Relaxed surfaces of CeCrN2 (Pnma)

Miller indices refer to the conventional cell with roughly a = 5.5 Å, b = 3.3 Å, c = 10.8 Å. A slab's termination, or an adsorbate's site, needn't be the most stable one. Unless it was free, the lattice is the bulk crystal's, which may come from another functional.

A (103) slab (32 Ce, 32 Cr and 64 N atoms, net moment 10.4 μB), relaxed in r2SCAN:
128
Lattice="6.617 0 0 -0.0127 19.6517 0 0 0 26.9879" pbc="T T F"
N 2.464 5.815 8.018
Cr 0.768 17.891 8.036
Cr 4.083 17.913 8.025
N 5.774 5.767 8.058
N 2.419 18.9 8.214
N 5.762 18.907 8.209
Ce 2.45 11.585 8.498
Ce 5.766 11.577 8.498
N 5.788 9.189 8.642
N 4.11 13.486 8.635
N 2.428 9.21 8.655
N 0.804 13.494 8.663
Cr 2.465 7.306 8.787
Cr 5.791 7.3 8.797
Ce 2.46 15.135 8.899
Ce 5.758 15.135 8.899
Ce 0.867 1.133 9.022
Ce 4.183 1.143 9.031
N 2.514 2.87 9.192
N 5.816 2.864 9.216
Ce 0.832 4.685 9.328
Ce 4.142 4.677 9.311
N 0.855 16.938 9.688
N 4.152 16.951 9.686
N 0.822 7.117 9.764
N 4.122 7.135 9.753
Cr 0.801 9.135 9.752
Cr 4.111 9.177 9.812
N 0.796 11.16 10.082
N 4.115 11.159 10.096
Cr 2.525 18.284 10.203
Cr 5.829 18.286 10.208
Cr 0.772 13.093 10.736
Cr 4.072 13.096 10.739
N 2.516 0.601 10.756
N 5.829 0.609 10.758
N 2.444 14.363 11.148
N 5.772 14.365 11.137
Cr 2.542 2.646 11.247
Cr 5.846 2.639 11.247
N 2.445 4.676 11.401
N 5.753 4.677 11.395
Ce 2.458 7.053 11.623
Ce 5.764 7.057 11.624
N 0.8 8.978 11.799
N 4.11 8.98 11.849
Ce 2.46 10.678 11.97
Ce 5.769 10.677 11.976
Ce 0.845 16.118 11.967
Ce 4.156 16.116 11.962
N 2.506 17.884 12.189
N 5.812 17.888 12.192
Ce 0.86 0.066 12.471
Ce 4.167 0.066 12.472
N 0.85 2.498 12.58
N 4.173 2.498 12.58
N 0.857 12.41 12.711
N 4.157 12.421 12.711
Cr 4.08 4.549 12.76
Cr 0.761 4.55 12.762
Cr 2.528 13.67 13.136
Cr 5.85 13.667 13.13
N 0.794 6.578 13.271
N 4.108 6.574 13.276
N 2.51 15.637 13.717
N 5.813 15.641 13.712
Cr 0.776 8.545 13.852
Cr 4.071 8.548 13.858
Cr 2.543 17.665 14.226
Cr 5.841 17.666 14.228
N 2.447 9.805 14.277
N 5.764 9.794 14.277
N 2.467 0.065 14.408
N 5.761 0.065 14.408
Ce 2.457 2.497 14.516
Ce 5.767 2.497 14.516
N 0.798 4.331 14.799
N 4.109 4.326 14.796
Ce 2.459 6.097 15.021
Ce 5.765 6.098 15.026
Ce 0.845 11.536 15.017
Ce 4.152 11.538 15.012
N 5.811 13.235 15.139
N 2.504 13.237 15.189
Ce 0.847 15.162 15.365
Ce 4.157 15.157 15.363
N 0.86 17.538 15.587
N 4.169 17.538 15.592
Cr 0.763 19.568 15.741
Cr 4.075 19.576 15.741
N 0.86 7.852 15.84
N 4.15 7.85 15.851
N 0.801 1.962 16.232
N 4.105 1.954 16.23
Cr 5.849 9.119 16.249
Cr 2.532 9.122 16.252
Cr 0.779 3.93 16.785
Cr 4.093 3.929 16.78
N 2.509 11.055 16.905
N 5.806 11.055 16.892
Cr 5.81 13.038 17.176
Cr 2.503 13.079 17.236
N 2.482 15.098 17.224
N 5.799 15.08 17.235
N 2.45 5.277 17.3
N 5.769 5.264 17.302
Ce 2.472 17.53 17.66
Ce 5.78 17.537 17.677
N 0.791 19.344 17.795
N 4.106 19.351 17.771
Ce 2.45 1.43 17.966
Ce 5.751 1.42 17.956
Ce 0.844 7.08 18.089
Ce 4.164 7.08 18.089
Cr 0.839 14.909 18.201
Cr 4.13 14.915 18.191
N 2.5 8.721 18.325
N 0.876 13.005 18.333
N 4.133 13.026 18.346
N 5.811 8.729 18.352
Ce 0.855 10.63 18.49
Ce 4.155 10.637 18.49
N 0.885 3.315 18.774
N 4.159 3.308 18.779
N 4.147 16.447 18.93
Cr 2.537 4.324 18.952
Cr 5.838 4.302 18.963
N 0.84 16.399 18.97

A (103) slab (32 Ce, 32 Cr and 64 N atoms), relaxed in r2SCAN:
128
Lattice="6.617 0 0 -0.0127 19.6517 0 0 0 28.2311" pbc="T T F"
N 0.747 5.803 8.01
N 4.055 5.802 8.011
Cr 0.779 7.335 8.726
Cr 4.087 7.336 8.726
N 2.434 8.31 8.878
N 5.743 8.31 8.878
Ce 2.449 1.197 9.146
Ce 5.758 1.197 9.146
Cr 2.489 16.583 9.173
Cr 5.798 16.583 9.173
N 0.791 3.007 9.326
N 4.1 3.007 9.326
Ce 2.437 4.739 9.356
Ce 5.746 4.739 9.356
N 2.438 18.468 9.392
N 5.746 18.468 9.392
Ce 0.852 10.265 9.621
Ce 4.161 10.265 9.621
N 2.497 12.084 9.791
N 5.806 12.084 9.791
Ce 0.833 13.76 10.125
Ce 4.141 13.76 10.124
N 0.841 16.229 10.186
N 4.149 16.229 10.186
Cr 0.791 18.352 10.4
Cr 4.099 18.352 10.4
N 0.87 6.566 10.467
N 4.179 6.566 10.467
N 0.808 0.708 10.77
N 4.117 0.708 10.77
Cr 2.541 7.812 10.887
Cr 5.85 7.812 10.887
Cr 0.765 2.67 11.386
Cr 4.073 2.67 11.386
N 2.517 9.786 11.374
N 5.825 9.786 11.374
N 2.456 3.903 11.804
N 5.765 3.903 11.804
Cr 2.529 11.779 11.873
Cr 5.838 11.779 11.873
N 2.44 13.853 12.01
N 5.749 13.853 12.01
Ce 2.434 16.26 12.191
Ce 5.743 16.26 12.191
N 0.787 18.122 12.383
N 4.095 18.122 12.383
Ce 2.465 0.237 12.581
Ce 5.774 0.237 12.581
Ce 0.859 5.623 12.593
Ce 4.168 5.623 12.593
N 2.512 7.419 12.861
N 5.821 7.419 12.861
Ce 0.855 9.241 13.108
Ce 4.163 9.241 13.108
N 0.847 11.67 13.197
N 4.155 11.67 13.197
N 0.856 1.952 13.374
N 4.165 1.952 13.374
Cr 0.756 13.742 13.369
Cr 4.065 13.742 13.369
Cr 2.541 3.207 13.797
Cr 5.85 3.207 13.797
N 0.778 15.77 13.821
N 4.087 15.77 13.821
N 2.522 5.163 14.41
N 5.83 5.163 14.41
Cr 0.759 17.726 14.434
Cr 4.068 17.726 14.434
Cr 2.544 7.191 14.862
Cr 5.852 7.191 14.862
N 2.444 18.981 14.857
N 5.753 18.981 14.857
N 2.453 9.263 15.034
N 5.762 9.263 15.034
Ce 2.445 11.692 15.123
Ce 5.754 11.692 15.123
N 0.788 13.514 15.37
N 4.097 13.514 15.37
Ce 0.848 1.045 15.65
Ce 4.156 1.045 15.65
Ce 2.441 15.31 15.638
Ce 5.749 15.31 15.638
N 2.514 2.812 15.848
N 5.822 2.812 15.848
Ce 0.866 4.674 16.041
Ce 4.174 4.674 16.041
N 0.86 7.08 16.221
N 4.169 7.08 16.221
Cr 0.771 9.154 16.358
Cr 4.079 9.154 16.358
N 0.844 17.03 16.427
N 4.152 17.03 16.427
Cr 2.535 18.264 16.845
Cr 5.844 18.264 16.845
N 0.783 11.148 16.858
N 4.092 11.148 16.858
Cr 0.759 13.121 17.344
Cr 4.067 13.121 17.344
N 2.504 0.574 17.461
N 5.813 0.574 17.461
Cr 2.509 2.581 17.831
Cr 5.818 2.581 17.832
N 2.43 14.368 17.764
N 5.739 14.367 17.764
N 2.46 4.705 18.045
N 5.768 4.705 18.045
Ce 2.467 7.174 18.107
Ce 5.776 7.174 18.107
N 0.803 8.849 18.44
N 4.111 8.849 18.44
Ce 2.448 10.668 18.61
Ce 5.756 10.668 18.61
N 0.863 2.466 18.839
N 4.171 2.466 18.839
Ce 0.863 16.194 18.875
Ce 4.171 16.194 18.875
N 2.509 17.926 18.905
N 5.817 17.926 18.905
Ce 0.864 0.084 19.085
Ce 4.172 0.084 19.085
Cr 0.811 4.351 19.058
Cr 4.12 4.351 19.058
N 0.866 12.623 19.353
N 4.175 12.623 19.353
Cr 2.522 13.598 19.505
Cr 5.83 13.598 19.505
N 2.553 15.131 20.221
N 5.862 15.131 20.22

A (103) slab (32 Ce, 32 Cr and 64 N atoms), relaxed in r2SCAN:
128
Lattice="6.617 0 0 -0.0127 19.6517 0 0 0 28.2311" pbc="T T F"
N 0.759 5.919 7.926
N 4.067 5.919 7.926
Cr 0.811 7.342 8.736
Cr 4.119 7.342 8.736
N 2.452 8.311 8.874
N 5.761 8.311 8.875
Ce 2.454 1.2 9.15
Ce 5.762 1.2 9.15
Cr 2.489 16.589 9.168
Cr 5.797 16.589 9.168
N 0.799 3.015 9.316
N 4.107 3.015 9.316
Ce 2.463 4.736 9.38
Ce 5.771 4.736 9.38
N 2.444 18.474 9.377
N 5.753 18.474 9.377
Ce 0.855 10.274 9.622
Ce 4.164 10.274 9.623
N 2.499 12.081 9.789
N 5.808 12.081 9.789
Ce 0.835 13.763 10.126
Ce 4.144 13.763 10.126
N 0.843 16.236 10.178
N 4.151 16.236 10.178
Cr 0.794 18.356 10.393
Cr 4.102 18.356 10.393
N 0.862 6.548 10.455
N 4.171 6.549 10.455
N 0.811 0.711 10.762
N 4.12 0.711 10.762
Cr 2.52 7.807 10.886
Cr 5.829 7.807 10.887
Cr 0.769 2.667 11.389
Cr 4.077 2.667 11.389
N 2.516 9.785 11.366
N 5.824 9.785 11.366
N 2.461 3.904 11.809
N 5.77 3.904 11.809
Cr 2.531 11.781 11.874
Cr 5.839 11.781 11.874
N 2.442 13.853 12.009
N 5.751 13.853 12.009
Ce 2.436 16.265 12.186
Ce 5.744 16.265 12.186
N 0.79 18.122 12.379
N 4.098 18.122 12.379
Ce 2.467 0.236 12.583
Ce 5.776 0.236 12.583
Ce 0.858 5.616 12.605
Ce 4.166 5.616 12.605
N 2.511 7.418 12.855
N 5.819 7.418 12.855
Ce 0.851 9.242 13.107
Ce 4.159 9.242 13.107
N 0.849 11.671 13.197
N 4.157 11.671 13.197
N 0.858 1.954 13.373
N 4.166 1.953 13.373
Cr 0.758 13.742 13.371
Cr 4.067 13.742 13.371
Cr 2.541 3.206 13.801
Cr 5.85 3.206 13.801
N 0.78 15.77 13.819
N 4.089 15.77 13.819
N 2.52 5.164 14.412
N 5.828 5.164 14.412
Cr 0.759 17.727 14.43
Cr 4.067 17.727 14.43
Cr 2.542 7.191 14.86
Cr 5.85 7.191 14.86
N 2.443 18.98 14.858
N 5.751 18.98 14.858
N 2.451 9.263 15.034
N 5.76 9.263 15.034
Ce 2.45 11.691 15.124
Ce 5.758 11.691 15.124
N 0.789 13.515 15.376
N 4.098 13.515 15.376
Ce 0.846 1.045 15.648
Ce 4.154 1.045 15.648
Ce 2.442 15.318 15.626
Ce 5.751 15.318 15.626
N 2.51 2.812 15.852
N 5.819 2.812 15.852
Ce 0.864 4.668 16.046
Ce 4.173 4.668 16.046
N 0.858 7.08 16.222
N 4.166 7.08 16.222
Cr 0.769 9.153 16.357
Cr 4.078 9.153 16.357
N 0.839 17.03 16.423
N 4.147 17.03 16.423
Cr 2.531 18.266 16.843
Cr 5.84 18.266 16.843
N 0.784 11.148 16.865
N 4.093 11.148 16.865
Cr 0.78 13.126 17.345
Cr 4.088 13.126 17.345
N 2.502 0.57 17.469
N 5.81 0.57 17.469
Cr 2.506 2.577 17.838
Cr 5.815 2.577 17.838
N 2.438 14.385 17.777
N 5.746 14.385 17.777
N 2.457 4.697 18.053
N 5.766 4.697 18.053
Ce 2.465 7.17 18.105
Ce 5.774 7.17 18.106
N 0.801 8.853 18.442
N 4.109 8.853 18.442
Ce 2.445 10.659 18.609
Ce 5.753 10.659 18.609
N 0.856 2.46 18.854
N 4.164 2.46 18.854
Ce 0.837 16.197 18.851
Ce 4.146 16.197 18.851
N 2.501 17.918 18.915
N 5.81 17.918 18.915
Ce 0.859 0.082 19.081
Ce 4.168 0.082 19.081
Cr 0.811 4.344 19.063
Cr 4.12 4.344 19.063
N 0.848 12.622 19.357
N 4.156 12.622 19.357
Cr 2.489 13.591 19.495
Cr 5.798 13.591 19.495
N 2.541 15.014 20.305
N 5.85 15.015 20.305

A (112) slab (40 Ce, 40 Cr and 80 N atoms), relaxed in r2SCAN:
160
Lattice="12.6183 0 0 3.4656 12.3288 0 0 0 28.1017" pbc="T T F"
N 5.796 0.376 8.135
N 7.529 6.54 8.135
N 8.978 1.196 8.419
N 10.711 7.36 8.419
Ce 3.698 1.257 8.618
Ce 5.43 7.421 8.618
N 3.482 5.949 8.734
N 5.215 12.114 8.734
Ce 1.684 4.498 8.834
Ce 3.416 10.662 8.834
Cr 0.471 1.396 8.989
Cr 2.204 7.561 8.989
N 11.977 3.143 9.078
Cr 4.724 4.4 9.132
Ce 10.873 5.321 9.092
N 13.71 9.307 9.078
Cr 6.456 10.564 9.132
Ce 12.606 11.486 9.092
N 11.397 0.323 9.23
Ce 7.224 2.182 9.185
N 13.129 6.487 9.23
Ce 8.957 8.347 9.185
Cr 10.302 2.081 9.416
N 8.936 3.819 9.377
Cr 7.684 5.38 9.355
Cr 12.035 8.245 9.416
N 10.669 9.984 9.377
Cr 9.417 11.545 9.355
N 1.971 2.257 9.981
N 3.704 8.422 9.981
N 4.964 2.748 10.266
N 5.984 5.602 10.292
N 6.697 8.912 10.266
N 7.717 11.766 10.292
N 7.195 0.088 10.521
N 8.927 6.253 10.521
N 1.795 4.707 11.22
N 3.528 10.872 11.22
Ce 2.006 0.152 11.261
Cr 11.462 0.177 11.265
Cr 3.198 3.22 11.295
Ce 3.739 6.317 11.261
Cr 13.195 6.341 11.265
Cr 4.93 9.385 11.295
N 10.33 1.933 11.431
Ce 12.627 3.144 11.408
N 12.063 8.098 11.431
Ce 14.36 9.308 11.408
N 11.396 5.228 11.587
N 13.129 11.393 11.587
Cr 5.967 3.959 11.736
Ce 9.155 4.056 11.719
Cr 7.7 10.123 11.736
Ce 10.888 10.22 11.719
N 7.362 2.487 11.801
N 9.094 8.652 11.801
Cr 8.549 0.822 11.851
Ce 5.423 0.941 11.858
Cr 10.282 6.987 11.851
Ce 7.156 7.105 11.858
N 12.795 0.937 12.603
N 14.528 7.101 12.603
N 3.176 1.594 12.784
N 4.206 4.354 12.779
N 4.909 7.758 12.784
N 5.939 10.519 12.779
N 7.221 4.939 13.032
N 8.954 11.103 13.032
Ce 1.99 4.982 13.729
Cr 11.471 5.084 13.719
Ce 3.723 11.147 13.729
Cr 13.204 11.248 13.719
N 12.707 3.422 13.774
N 14.44 9.587 13.774
N 8.601 0.652 13.937
Ce 10.879 1.833 13.891
Cr 1.426 1.88 13.946
N 10.334 6.816 13.937
Cr 3.159 8.044 13.946
Ce 12.612 7.997 13.891
Cr 4.248 2.734 14.156
Ce 7.413 2.781 14.21
N 9.691 3.962 14.165
Cr 5.98 8.899 14.156
Ce 9.145 8.946 14.21
N 11.424 10.127 14.165
N 5.585 1.192 14.328
N 7.318 7.356 14.328
Cr 8.554 5.695 14.383
Ce 5.416 5.796 14.372
Cr 10.287 11.859 14.383
Ce 7.149 11.961 14.372
N 12.803 5.84 15.07
N 14.536 12.004 15.07
N 1.468 0.26 15.322
N 2.498 3.02 15.317
N 3.201 6.424 15.322
N 4.231 9.185 15.317
N 5.497 3.678 15.498
N 7.23 9.842 15.498
Ce 12.869 3.673 16.243
Ce 14.602 9.838 16.243
N 10.93 2.127 16.301
Cr 9.743 3.792 16.251
N 12.663 8.291 16.301
Cr 11.476 9.956 16.251
Ce 9.137 0.558 16.382
Cr 12.325 0.655 16.365
Ce 10.87 6.723 16.382
Cr 14.058 6.82 16.365
N 8.628 5.55 16.515
N 10.361 11.714 16.515
Ce 5.665 1.471 16.694
N 7.962 2.681 16.671
Ce 7.398 7.635 16.694
N 9.695 8.845 16.671
Cr 2.476 1.394 16.807
Cr 6.83 4.437 16.837
Ce 3.668 4.462 16.841
Cr 4.209 7.558 16.807
Ce 5.401 10.626 16.841
Cr 8.563 10.601 16.837
N 5.611 6.071 16.881
N 7.344 12.236 16.881
N 11.097 4.526 17.58
N 12.83 10.69 17.58
N 0.71 1.867 17.836
N 14.041 5.176 17.81
N 2.443 8.031 17.836
N 15.774 11.341 17.81
N 3.703 2.357 18.121
N 5.435 8.521 18.121
N 9.356 0.795 18.725
Cr 7.99 2.534 18.685
Cr 12.341 5.398 18.747
N 11.088 6.959 18.725
Cr 9.723 8.698 18.685
Cr 14.074 11.563 18.747
Ce 11.068 2.432 18.917
N 6.895 4.291 18.872
Ce 12.801 8.596 18.917
N 8.628 10.456 18.872
Cr 0.95 0.214 18.969
N 6.315 1.472 19.024
Ce 9.152 5.457 19.01
Cr 2.683 6.378 18.969
N 8.048 7.636 19.024
Ce 10.884 11.621 19.01
Cr 5.203 3.218 19.112
Cr 6.936 9.382 19.112
Ce 3.99 0.117 19.268
Ce 5.723 6.281 19.268
N 3.924 4.829 19.368
N 5.657 10.994 19.368
Ce 1.976 3.357 19.484
Ce 3.709 9.522 19.484
N 9.314 3.418 19.682
N 11.047 9.583 19.683
N 12.496 4.238 19.967
N 14.229 10.403 19.966

A (001) slab (8 Ce, 8 Cr and 16 N atoms, net moment 1.4 μB), relaxed in r2SCAN with the first 12 atoms held:
32
Lattice="5.4849 0 0 0.0051 6.617 0 0 0 25.9695" pbc="T T F"
N 0.863 0.794 11.577
N 0.866 4.103 11.577
N 3.606 0.794 11.697
N 3.608 4.103 11.697
Ce 2.248 2.452 12.807
Ce 2.25 5.76 12.807
Cr 5.058 0.767 13.162
Cr 5.06 4.076 13.162
N 4.255 2.455 14.216
N 4.258 5.764 14.216
N 1.232 0.853 14.43
N 1.235 4.162 14.43
Cr 3.116 2.5 8.194
Cr 3.064 5.821 8.196
N 3.905 0.792 8.798
N 3.887 4.217 8.804
N 1.729 2.425 9.42
N 1.688 5.75 9.384
Cr 2.314 0.783 10.203
Cr 2.324 4.11 10.195
Ce 5.056 2.439 10.406
Ce 5.037 5.747 10.409
Cr 0.458 2.546 15.413
Cr 0.455 5.862 15.411
Ce 3.264 0.863 15.917
Ce 3.25 4.171 15.92
N 1.828 2.501 16.916
N 1.834 5.828 16.923
N 4.707 2.54 17.039
N 4.704 5.832 17.042
Ce 0.534 0.878 18.038
Ce 0.494 4.201 18.041

A (014) slab (24 Ce, 24 Cr and 48 N atoms, net moment 1.3 μB), relaxed in r2SCAN with the first 39 atoms held:
96
Lattice="5.4849 0 0 0.0102 17.0463 0 0 0 28.2582" pbc="T T F"
Cr 0.437 5.561 11.924
Ce 2.258 9.747 11.875
N 0.876 11.804 11.961
N 3.99 16.141 11.961
N 1.242 7.484 12.127
N 3.618 11.729 12.053
Ce 5.003 13.791 12.143
Cr 3.177 1.07 12.207
Cr 2.331 15.276 12.891
Ce 0.505 2.554 12.955
N 1.89 4.617 13.045
N 4.265 8.862 12.971
N 1.518 0.204 13.137
N 4.632 4.541 13.138
Ce 3.25 6.598 13.223
Cr 5.07 10.784 13.174
N 3.982 1.663 14.047
Cr 0.44 8.13 14.01
Ce 2.26 12.316 13.961
N 0.878 14.373 14.046
N 3.621 14.298 14.139
N 1.245 10.052 14.212
Ce 5.005 16.36 14.228
Cr 3.18 3.639 14.292
Cr 2.323 0.798 14.977
Ce 0.507 5.123 15.04
N 1.892 7.185 15.13
N 4.268 11.431 15.057
N 1.52 2.773 15.222
N 4.634 7.11 15.223
Ce 3.252 9.167 15.308
Cr 5.073 13.353 15.259
Ce 2.263 14.884 16.046
N 3.985 4.232 16.132
Cr 0.442 10.698 16.095
N 0.881 16.941 16.131
N 3.623 16.866 16.224
Ce 4.998 1.882 16.314
N 1.248 12.621 16.298
Ce 4.944 8.882 7.865
N 3.848 11.197 7.935
N 0.009 6.729 8.064
Cr 3.149 12.801 8.347
Ce 0.509 14.654 8.698
Ce 3.375 1.298 8.953
N 4.39 3.834 9.019
Cr 2.332 10.401 8.975
N 1.476 12.292 9.018
N 1.994 16.483 9.107
Cr 5.134 5.508 9.238
N 4.664 16.448 9.153
Ce 2.173 7.153 9.631
N 0.864 9.266 9.746
N 3.62 9.134 9.874
N 3.998 13.647 9.886
Cr 0.401 3.152 10.064
N 1.227 4.993 10.115
Ce 5.067 11.279 10.064
Cr 3.236 15.528 10.16
N 1.924 2.03 10.827
N 4.299 6.295 10.792
Ce 0.544 0.004 10.852
Cr 2.328 12.743 10.857
N 4.62 1.918 11.03
N 1.489 14.644 11.042
Ce 3.191 3.989 11.094
Cr 5.063 8.284 11.076
Cr 3.166 6.189 16.321
Cr 2.328 3.307 17.058
Ce 0.443 7.728 17.141
N 4.225 14.015 17.146
N 1.857 9.788 17.278
Cr 5.063 15.884 17.28
N 1.546 5.377 17.363
Ce 3.277 11.717 17.404
N 4.648 9.685 17.451
Ce 2.317 0.352 18.133
N 3.986 6.718 18.111
Cr 0.479 13.276 18.125
Cr 3.143 8.562 18.188
N 0.875 2.502 18.271
N 3.601 2.368 18.439
N 1.245 15.126 18.41
Ce 4.956 4.486 18.508
Cr 2.415 6.144 18.91
N 1.901 12.304 19.116
Cr 5.088 1.253 19.226
N 1.687 7.701 19.243
N 4.707 12.297 19.207
N 4.254 16.389 19.169
Ce 0.59 10.49 19.331
Ce 3.28 14.081 19.601
Cr 0.396 15.933 19.945
N 2.86 4.947 20.046
N 1.133 0.502 20.269
Ce 2.193 2.776 20.289
